Crystal record: VZnCd2Pb3 (C2/m)

This crystal was derived from VZn3Ga3 (R-3m; itself a constructed crystal) by replacing 66.7% of the Zn by Cd in an ordered pattern, then replacing Ga by Pb.

Method
We optimised the atoms and lattice with plane-wave PBEsol, keeping the symmetry. We then ran the hybrid HSE06 on the result. For comparison we relaxed it with the machine-learned potential SevenNet-l3i5.

Computing times, on virtual CPUs of a shared AMD EPYC server
Method | k-points | One run
PBEsol | 8×8×8 | 2.3 min on 2 CPUs
r2SCAN | 8×8×8 | 1.9 min on 2 CPUs
HSE06 | 7×7×7 | 1.9 min on 16 CPUs
HSE12 | 7×7×7 | 97 s on 16 CPUs
SevenNet-l3i5 | n/a | under 1 s on 1 CPU
PBEsol+DMFT (w2dynamics) | 6×6×6 | not given
One run is the wall time to compute the 7-atom cell from scratch, at fixed geometry with those k-points, plus any analysis of its bands, orbitals and charges, which differs between methods. DMFT's k-points and times are for primitive cells, which can have fewer atoms, and one run covers its bands and all the iterations of its loop.

A machine-learned potential finds that this structure, once disturbed, distorts and gains at least 127 meV per atom. HSE06 tends to make a metal's bands too wide and its moments too large, so a GGA is often nearer to measurement. The density of states is a broadened average over interpolated bands, and can be 20% or more from the value at the Fermi level itself. Bulk VZnCd2Pb3 was computed with parallel spins. At its relaxed geometry under PBEsol, the lower of two antiparallel starts ends about 175 meV per magnetic atom lower, so the moment, gap and stability given are not the ground state's.

Structure
The crystal is monoclinic (C2/m). Its primitive cell in extended XYZ format, in Å:
7
Lattice="3.104 1.9872 4.8473 -3.1378 1.8116 4.901 -0.1689 -3.6817 4.8473" pbc="T T T"
V 0 0 0
Cd -0.084 -1.841 2.424
Cd 1.552 0.994 2.424
Zn -1.569 0.906 2.45
Pb -0.017 1.899 4.874
Pb -1.653 -0.935 4.874
Pb 1.468 -0.847 4.847

Properties
Property | Method and value
Formation energy (eV/atom) | PBEsol gives 0.366, SevenNet-l3i5 gives 0.273
Spin moment per atom (μB) | PBEsol gives 0.35, HSE06 gives 0.46
Volume per atom (Å³) | PBEsol gives 24.19, SevenNet-l3i5 gives 26.40
Bulk modulus (GPa) | SevenNet-l3i5 gives 37
Density of states at E_F (states/eV per atom) | PBEsol gives 0.85, HSE06 gives 0.40
Highest phonon at Γ (cm⁻¹) | PBEsol gives 157, SevenNet-l3i5 gives 131

It has no band gap in PBEsol. It has none in HSE06 or HSE12 either. Dynamical mean-field theory (PBEsol+DMFT in w2dynamics; U = 4.9 eV and J = 0.64 eV on V d) describes the paramagnet at 600 K. Such results depend on U and J. The paramagnet is a bad metal, in which d electrons of V scatter too strongly to form quasiparticles, so it has no mass enhancement. It has unscreened d moments of up to 3.6 μB.

Stability
At 0 K, PBEsol finds it unstable in this magnetic order. In PBEsol it is unstable against its elements.